Relaxed structures from a DFT study of the Ni vacancy on Ni/Si-terminated MnP-type NiSi(010)

They can include metastable forms and reference structures, such as a clean host or a free molecule. Learned potentials proposed many of the starting structures, and made any amorphous part.

A slab (Ni47Si48), relaxed in r2SCAN with the first 48 atoms held:
95
Lattice="10.2218 5.5701 0 0 11.1402 0 0 0 23" pbc="T T F"
Ni 0.039 1.733 6.5
Si 3.469 3.249 6.5
Si 0.914 5.106 6.5
Si 6.025 5.106 6.5
Ni 2.595 6.622 6.5
Ni 7.706 6.622 6.5
Ni 0.039 7.303 6.5
Ni 5.15 7.303 6.5
Si 3.469 8.819 6.5
Si 8.58 8.819 6.5
Si 0.914 10.676 6.5
Si 6.025 10.676 6.5
Ni 2.595 12.192 6.5
Ni 7.706 12.193 6.5
Ni 5.15 12.873 6.5
Si 8.58 14.389 6.5
Si 1.642 2.321 8.172
Ni 5.072 3.837 8.172
Ni 2.516 4.518 8.172
Ni 7.627 4.518 8.172
Si 4.197 6.034 8.172
Si 9.308 6.034 8.172
Si 1.642 7.891 8.172
Si 6.753 7.891 8.172
Ni 5.072 9.407 8.172
Ni 10.183 9.407 8.172
Ni 2.516 10.088 8.172
Ni 7.627 10.088 8.172
Si 4.197 11.604 8.172
Si 9.308 11.604 8.172
Si 6.753 13.461 8.172
Ni 10.183 14.978 8.172
Ni 0.039 1.733 9.844
Si 3.469 3.249 9.844
Si 0.914 5.106 9.844
Si 6.025 5.106 9.844
Ni 2.595 6.622 9.844
Ni 7.706 6.622 9.844
Ni 0.039 7.303 9.844
Ni 5.15 7.303 9.844
Si 3.469 8.819 9.844
Si 8.58 8.819 9.844
Si 0.914 10.676 9.844
Si 6.025 10.676 9.844
Ni 2.595 12.192 9.844
Ni 7.706 12.193 9.844
Ni 5.15 12.873 9.844
Si 8.58 14.389 9.844
Si 1.639 2.34 11.481
Ni 5.07 3.856 11.511
Ni 2.534 4.548 11.474
Si 9.253 6.02 11.512
Si 1.646 7.886 11.533
Si 6.759 7.88 11.544
Ni 5.073 9.411 11.476
Ni 10.171 9.406 11.479
Ni 2.5 10.069 11.489
Ni 7.636 10.069 11.539
Si 4.179 11.565 11.466
Si 9.302 11.605 11.517
Si 6.766 13.47 11.522
Ni 10.162 14.958 11.492
Ni 7.595 4.509 11.563
Si 4.22 6.068 11.551
Ni 0.038 1.737 13.064
Si 3.409 3.171 13.073
Si 0.987 5.127 13.092
Si 0.9 10.692 13.128
Si 5.999 10.704 13.146
Ni 2.597 12.197 13.093
Ni 5.125 12.856 13.061
Ni 2.624 6.663 13.21
Ni 0.05 7.245 13.208
Ni 5.177 7.348 13.163
Si 3.475 8.845 13.219
Ni 7.711 12.184 13.195
Si 8.595 14.332 13.202
Si 5.901 5.176 13.284
Ni 7.676 6.656 13.263
Si 8.688 8.865 13.311
Ni 4.862 3.74 14.632
Ni 0.497 3.716 14.7
Ni 7.553 4.487 14.65
Si 6.707 8.083 14.729
Ni 5 9.502 14.708
Ni 7.541 10.156 14.71
Ni 2.44 10.293 14.739
Si 9.44 11.265 14.733
Si 6.662 13.531 14.739
Ni 10.15 14.979 14.669
Si 2.692 4.731 14.81
Si 9.311 5.935 14.793
Si 1.692 8.067 14.755
Si 4.283 11.638 14.819
Si 1.28 1.469 15.037

A slab (Ni47Si48), relaxed in r2SCAN with the first 48 atoms held:
95
Lattice="10.2218 5.5701 0 0 11.1402 0 0 0 23" pbc="T T F"
Ni 0.039 1.733 6.5
Si 3.469 3.249 6.5
Si 0.914 5.106 6.5
Si 6.025 5.106 6.5
Ni 2.595 6.622 6.5
Ni 7.706 6.622 6.5
Ni 0.039 7.303 6.5
Ni 5.15 7.303 6.5
Si 3.469 8.819 6.5
Si 8.58 8.819 6.5
Si 0.914 10.676 6.5
Si 6.025 10.676 6.5
Ni 2.595 12.192 6.5
Ni 7.706 12.193 6.5
Ni 5.15 12.873 6.5
Si 8.58 14.389 6.5
Si 1.642 2.321 8.172
Ni 5.072 3.837 8.172
Ni 2.516 4.518 8.172
Ni 7.627 4.518 8.172
Si 4.197 6.034 8.172
Si 9.308 6.034 8.172
Si 1.642 7.891 8.172
Si 6.753 7.891 8.172
Ni 5.072 9.407 8.172
Ni 10.183 9.407 8.172
Ni 2.516 10.088 8.172
Ni 7.627 10.088 8.172
Si 4.197 11.604 8.172
Si 9.308 11.604 8.172
Si 6.753 13.461 8.172
Ni 10.183 14.978 8.172
Ni 0.039 1.733 9.844
Si 3.469 3.249 9.844
Si 0.914 5.106 9.844
Si 6.025 5.106 9.844
Ni 2.595 6.622 9.844
Ni 7.706 6.622 9.844
Ni 0.039 7.303 9.844
Ni 5.15 7.303 9.844
Si 3.469 8.819 9.844
Si 8.58 8.819 9.844
Si 0.914 10.676 9.844
Si 6.025 10.676 9.844
Ni 2.595 12.192 9.844
Ni 7.706 12.193 9.844
Ni 5.15 12.873 9.844
Si 8.58 14.389 9.844
Si 1.635 2.332 11.513
Ni 5.063 3.843 11.495
Ni 2.505 4.521 11.501
Ni 7.62 4.516 11.498
Si 4.193 6.03 11.512
Si 9.299 6.02 11.504
Si 1.628 7.877 11.524
Si 6.783 7.911 11.522
Ni 5.066 9.399 11.482
Ni 10.176 9.413 11.538
Ni 2.504 10.082 11.493
Ni 7.622 10.089 11.502
Si 4.178 11.6 11.511
Si 9.311 11.599 11.516
Si 6.739 13.476 11.502
Ni 10.173 14.969 11.49
Ni 5.166 7.304 13.146
Ni 7.669 12.203 13.132
Ni 0.018 1.711 13.159
Si 3.498 3.241 13.175
Si 6.051 5.137 13.172
Ni 2.585 6.619 13.167
Ni 7.721 6.668 13.197
Ni 0.024 7.272 13.18
Si 3.471 8.791 13.16
Si 0.923 10.679 13.166
Si 5.99 10.684 13.154
Ni 2.571 12.231 13.176
Ni 5.136 12.856 13.167
Si 8.585 14.362 13.182
Si 0.886 5.068 13.272
Si 8.675 8.894 13.273
Si 1.476 2.614 14.621
Ni 5.062 3.865 14.692
Ni 7.597 4.507 14.697
Ni 2.538 4.552 14.661
Ni 5.012 9.404 14.699
Ni 2.484 10.074 14.671
Ni 7.511 10.118 14.699
Si 9.262 11.428 14.719
Ni 10.159 14.969 14.685
Si 9.33 5.923 14.767
Si 4.259 5.993 14.787
Si 1.666 7.975 14.768
Si 6.755 7.996 14.782
Si 4.185 11.509 14.767
Si 6.761 13.537 14.767

A slab (Ni47Si48), relaxed in r2SCAN with the first 48 atoms held:
95
Lattice="10.2218 5.5701 0 0 11.1402 0 0 0 23" pbc="T T F"
Ni 0.039 1.733 6.5
Si 3.469 3.249 6.5
Si 0.914 5.106 6.5
Si 6.025 5.106 6.5
Ni 2.595 6.622 6.5
Ni 7.706 6.622 6.5
Ni 0.039 7.303 6.5
Ni 5.15 7.303 6.5
Si 3.469 8.819 6.5
Si 8.58 8.819 6.5
Si 0.914 10.676 6.5
Si 6.025 10.676 6.5
Ni 2.595 12.192 6.5
Ni 7.706 12.193 6.5
Ni 5.15 12.873 6.5
Si 8.58 14.389 6.5
Si 1.642 2.321 8.172
Ni 5.072 3.837 8.172
Ni 2.516 4.518 8.172
Ni 7.627 4.518 8.172
Si 4.197 6.034 8.172
Si 9.308 6.034 8.172
Si 1.642 7.891 8.172
Si 6.753 7.891 8.172
Ni 5.072 9.407 8.172
Ni 10.183 9.407 8.172
Ni 2.516 10.088 8.172
Ni 7.627 10.088 8.172
Si 4.197 11.604 8.172
Si 9.308 11.604 8.172
Si 6.753 13.461 8.172
Ni 10.183 14.978 8.172
Ni 0.039 1.733 9.844
Si 3.469 3.249 9.844
Si 0.914 5.106 9.844
Si 6.025 5.106 9.844
Ni 2.595 6.622 9.844
Ni 7.706 6.622 9.844
Ni 0.039 7.303 9.844
Ni 5.15 7.303 9.844
Si 3.469 8.819 9.844
Si 8.58 8.819 9.844
Si 0.914 10.676 9.844
Si 6.025 10.676 9.844
Ni 2.595 12.192 9.844
Ni 7.706 12.193 9.844
Ni 5.15 12.873 9.844
Si 8.58 14.389 9.844
Si 9.25 5.962 11.435
Si 1.635 2.346 11.481
Ni 5.047 3.848 11.514
Ni 7.584 4.505 11.498
Si 4.194 6.043 11.54
Si 1.668 7.923 11.493
Si 6.775 7.898 11.542
Ni 5.076 9.408 11.48
Ni 2.52 10.107 11.455
Ni 7.641 10.084 11.512
Si 4.213 11.613 11.501
Si 9.355 11.587 11.524
Si 6.721 13.477 11.486
Ni 10.163 14.943 11.466
Ni 2.506 4.535 11.59
Ni 10.172 9.422 11.555
Ni 10.148 7.162 12.999
Si 0.917 10.631 13.118
Si 6.004 10.7 13.132
Ni 2.605 12.177 13.05
Ni 7.692 12.204 13.075
Si 6.071 5.13 13.202
Ni 7.685 6.68 13.248
Ni 2.643 6.757 13.197
Ni 0.073 7.325 13.151
Ni 5.149 7.298 13.207
Si 3.491 8.927 13.196
Ni 5.157 12.871 13.18
Si 8.589 14.358 13.162
Si 3.548 3.284 13.33
Si 8.709 8.884 13.295
Si 0.989 5.269 13.382
Ni 1.425 3.186 13.68
Si 4.054 5.733 14.642
Ni 5.167 3.807 14.719
Ni 7.64 4.467 14.714
Ni 5.028 9.473 14.712
Ni 7.552 10.198 14.675
Ni 10.144 14.957 14.687
Si 9.316 5.945 14.802
Si 1.72 8.109 14.785
Si 6.768 8.092 14.757
Ni 2.45 10.299 14.776
Si 4.288 11.579 14.824
Si 9.26 11.594 14.776
Si 6.891 13.46 14.822
Si 1.31 1.294 15.023

A slab (Ni47Si48), relaxed in r2SCAN with the first 48 atoms held:
95
Lattice="10.2218 5.5701 0 0 11.1402 0 0 0 23" pbc="T T F"
Ni 0.039 1.733 6.5
Si 3.469 3.249 6.5
Si 0.914 5.106 6.5
Si 6.025 5.106 6.5
Ni 2.595 6.622 6.5
Ni 7.706 6.622 6.5
Ni 0.039 7.303 6.5
Ni 5.15 7.303 6.5
Si 3.469 8.819 6.5
Si 8.58 8.819 6.5
Si 0.914 10.676 6.5
Si 6.025 10.676 6.5
Ni 2.595 12.192 6.5
Ni 7.706 12.193 6.5
Ni 5.15 12.873 6.5
Si 8.58 14.389 6.5
Si 1.642 2.321 8.172
Ni 5.072 3.837 8.172
Ni 2.516 4.518 8.172
Ni 7.627 4.518 8.172
Si 4.197 6.034 8.172
Si 9.308 6.034 8.172
Si 1.642 7.891 8.172
Si 6.753 7.891 8.172
Ni 5.072 9.407 8.172
Ni 10.183 9.407 8.172
Ni 2.516 10.088 8.172
Ni 7.627 10.088 8.172
Si 4.197 11.604 8.172
Si 9.308 11.604 8.172
Si 6.753 13.461 8.172
Ni 10.183 14.978 8.172
Ni 0.039 1.733 9.844
Si 3.469 3.249 9.844
Si 0.914 5.106 9.844
Si 6.025 5.106 9.844
Ni 2.595 6.622 9.844
Ni 7.706 6.622 9.844
Ni 0.039 7.303 9.844
Ni 5.15 7.303 9.844
Si 3.469 8.819 9.844
Si 8.58 8.819 9.844
Si 0.914 10.676 9.844
Si 6.025 10.676 9.844
Ni 2.595 12.192 9.844
Ni 7.706 12.193 9.844
Ni 5.15 12.873 9.844
Si 8.58 14.389 9.844
Si 1.616 2.331 11.503
Ni 5.065 3.86 11.497
Ni 7.575 4.525 11.531
Si 9.251 5.982 11.467
Si 1.668 7.9 11.511
Si 6.776 7.886 11.538
Ni 5.073 9.399 11.451
Ni 2.505 10.083 11.476
Ni 7.647 10.068 11.499
Si 4.201 11.569 11.474
Si 9.353 11.583 11.502
Si 6.734 13.506 11.453
Ni 10.165 14.94 11.469
Ni 2.515 4.538 11.602
Si 4.202 6.074 11.575
Ni 10.184 9.424 11.586
Ni 10.177 7.193 13.046
Ni 7.683 12.188 12.987
Si 3.566 3.088 13.076
Si 0.891 10.601 13.143
Si 6.021 10.65 13.114
Ni 2.595 12.152 13.06
Ni 5.199 12.793 13.108
Si 8.572 14.345 13.143
Ni 2.624 6.713 13.227
Ni 0.058 7.312 13.161
Ni 5.207 7.361 13.169
Si 3.497 8.87 13.201
Si 5.944 5.192 13.271
Ni 7.679 6.686 13.282
Si 8.7 8.895 13.313
Si 0.864 5.251 13.356
Ni 1.496 3.224 13.861
Ni 5.049 3.704 14.622
Si 3.029 4.876 14.578
Ni 7.571 4.456 14.652
Ni 5.022 9.474 14.711
Ni 7.574 10.257 14.685
Ni 10.104 14.891 14.715
Si 9.289 5.896 14.801
Si 1.735 8.111 14.782
Si 6.769 8.137 14.756
Ni 2.462 10.295 14.767
Si 4.327 11.587 14.823
Si 6.866 13.427 14.797
Si 9.054 11.968 14.899
Si 1.285 1.227 15.05

A slab (Ni47Si48), relaxed in r2SCAN with the first 48 atoms held:
95
Lattice="10.2218 5.5701 0 0 11.1402 0 0 0 23" pbc="T T F"
Ni 0.039 1.733 6.5
Si 3.469 3.249 6.5
Si 0.914 5.106 6.5
Si 6.025 5.106 6.5
Ni 2.595 6.622 6.5
Ni 7.706 6.622 6.5
Ni 0.039 7.303 6.5
Ni 5.15 7.303 6.5
Si 3.469 8.819 6.5
Si 8.58 8.819 6.5
Si 0.914 10.676 6.5
Si 6.025 10.676 6.5
Ni 2.595 12.192 6.5
Ni 7.706 12.193 6.5
Ni 5.15 12.873 6.5
Si 8.58 14.389 6.5
Si 1.642 2.321 8.172
Ni 5.072 3.837 8.172
Ni 2.516 4.518 8.172
Ni 7.627 4.518 8.172
Si 4.197 6.034 8.172
Si 9.308 6.034 8.172
Si 1.642 7.891 8.172
Si 6.753 7.891 8.172
Ni 5.072 9.407 8.172
Ni 10.183 9.407 8.172
Ni 2.516 10.088 8.172
Ni 7.627 10.088 8.172
Si 4.197 11.604 8.172
Si 9.308 11.604 8.172
Si 6.753 13.461 8.172
Ni 10.183 14.978 8.172
Ni 0.039 1.733 9.844
Si 3.469 3.249 9.844
Si 0.914 5.106 9.844
Si 6.025 5.106 9.844
Ni 2.595 6.622 9.844
Ni 7.706 6.622 9.844
Ni 0.039 7.303 9.844
Ni 5.15 7.303 9.844
Si 3.469 8.819 9.844
Si 8.58 8.819 9.844
Si 0.914 10.676 9.844
Si 6.025 10.676 9.844
Ni 2.595 12.192 9.844
Ni 7.706 12.193 9.844
Ni 5.15 12.873 9.844
Si 8.58 14.389 9.844
Si 1.635 2.332 11.513
Ni 5.063 3.843 11.495
Ni 2.505 4.521 11.501
Ni 7.62 4.516 11.498
Si 4.193 6.03 11.512
Si 9.299 6.019 11.504
Si 1.628 7.877 11.523
Si 6.783 7.911 11.522
Ni 5.066 9.399 11.482
Ni 10.176 9.413 11.538
Ni 2.504 10.082 11.492
Ni 7.622 10.089 11.502
Si 4.178 11.6 11.511
Si 9.311 11.598 11.516
Si 6.739 13.475 11.502
Ni 10.173 14.968 11.49
Ni 5.165 7.304 13.145
Ni 7.669 12.202 13.131
Ni 0.018 1.71 13.16
Si 3.498 3.241 13.175
Si 6.051 5.137 13.173
Ni 2.585 6.619 13.167
Ni 7.721 6.667 13.197
Ni 0.024 7.272 13.18
Si 3.471 8.791 13.159
Si 0.923 10.679 13.166
Si 5.989 10.684 13.154
Ni 2.571 12.232 13.176
Ni 5.135 12.856 13.167
Si 8.585 14.362 13.182
Si 0.887 5.068 13.272
Si 8.675 8.893 13.273
Si 1.475 2.616 14.62
Ni 5.061 3.865 14.692
Ni 7.597 4.506 14.697
Ni 2.539 4.553 14.661
Ni 5.012 9.403 14.699
Ni 2.484 10.073 14.671
Ni 7.512 10.117 14.698
Si 9.262 11.429 14.719
Ni 10.159 14.968 14.685
Si 9.329 5.922 14.766
Si 4.26 5.994 14.789
Si 1.667 7.974 14.769
Si 6.754 7.995 14.781
Si 4.185 11.509 14.768
Si 6.76 13.537 14.767

A slab (Ni47Si48), relaxed in r2SCAN with the first 48 atoms held:
95
Lattice="10.2218 5.5701 0 0 11.1402 0 0 0 23" pbc="T T F"
Ni 0.039 1.733 6.5
Si 3.469 3.249 6.5
Si 0.914 5.106 6.5
Si 6.025 5.106 6.5
Ni 2.595 6.622 6.5
Ni 7.706 6.622 6.5
Ni 0.039 7.303 6.5
Ni 5.15 7.303 6.5
Si 3.469 8.819 6.5
Si 8.58 8.819 6.5
Si 0.914 10.676 6.5
Si 6.025 10.676 6.5
Ni 2.595 12.192 6.5
Ni 7.706 12.193 6.5
Ni 5.15 12.873 6.5
Si 8.58 14.389 6.5
Si 1.642 2.321 8.172
Ni 5.072 3.837 8.172
Ni 2.516 4.518 8.172
Ni 7.627 4.518 8.172
Si 4.197 6.034 8.172
Si 9.308 6.034 8.172
Si 1.642 7.891 8.172
Si 6.753 7.891 8.172
Ni 5.072 9.407 8.172
Ni 10.183 9.407 8.172
Ni 2.516 10.088 8.172
Ni 7.627 10.088 8.172
Si 4.197 11.604 8.172
Si 9.308 11.604 8.172
Si 6.753 13.461 8.172
Ni 10.183 14.978 8.172
Ni 0.039 1.733 9.844
Si 3.469 3.249 9.844
Si 0.914 5.106 9.844
Si 6.025 5.106 9.844
Ni 2.595 6.622 9.844
Ni 7.706 6.622 9.844
Ni 0.039 7.303 9.844
Ni 5.15 7.303 9.844
Si 3.469 8.819 9.844
Si 8.58 8.819 9.844
Si 0.914 10.676 9.844
Si 6.025 10.676 9.844
Ni 2.595 12.192 9.844
Ni 7.706 12.193 9.844
Ni 5.15 12.873 9.844
Si 8.58 14.389 9.844
Si 1.69 2.345 11.535
Ni 5.077 3.823 11.501
Ni 2.525 4.532 11.481
Ni 7.618 4.501 11.512
Si 4.185 6.043 11.503
Si 9.307 6.017 11.508
Si 1.607 7.871 11.543
Si 6.716 7.914 11.492
Ni 5.049 9.417 11.497
Ni 10.186 9.408 11.467
Ni 2.504 10.082 11.487
Ni 7.609 10.08 11.479
Si 4.185 11.612 11.532
Si 9.282 11.617 11.52
Si 6.762 13.433 11.55
Ni 10.171 14.988 11.571
Ni 0.052 1.774 13.061
Si 0.902 5.093 13.123
Si 5.987 5.189 13.115
Ni 7.686 6.666 13.082
Si 3.449 8.796 13.138
Si 8.608 8.823 13.148
Si 3.524 3.281 13.228
Ni 2.591 6.587 13.176
Ni 5.132 7.267 13.17
Si 6.036 10.661 13.216
Si 0.963 10.816 13.182
Ni 7.738 12.16 13.172
Ni 2.674 12.277 13.185
Ni 5.18 12.842 13.203
Ni 0.01 7.257 13.254
Si 8.49 14.319 13.258
Ni 7.596 4.661 14.593
Ni 4.138 5.076 14.648
Ni 10.122 15.088 14.608
Si 5.719 3.363 14.716
Ni 0.007 3.822 14.718
Ni 7.599 10.033 14.689
Ni 2.474 10.098 14.652
Si 4.222 11.435 14.718
Si 9.356 6.138 14.759
Si 6.862 7.929 14.787
Si 1.576 8.022 14.831
Ni 5.008 9.25 14.757
Si 9.293 11.434 14.783
Si 2.187 4.202 15.105
Si 3.794 7.255 15.241
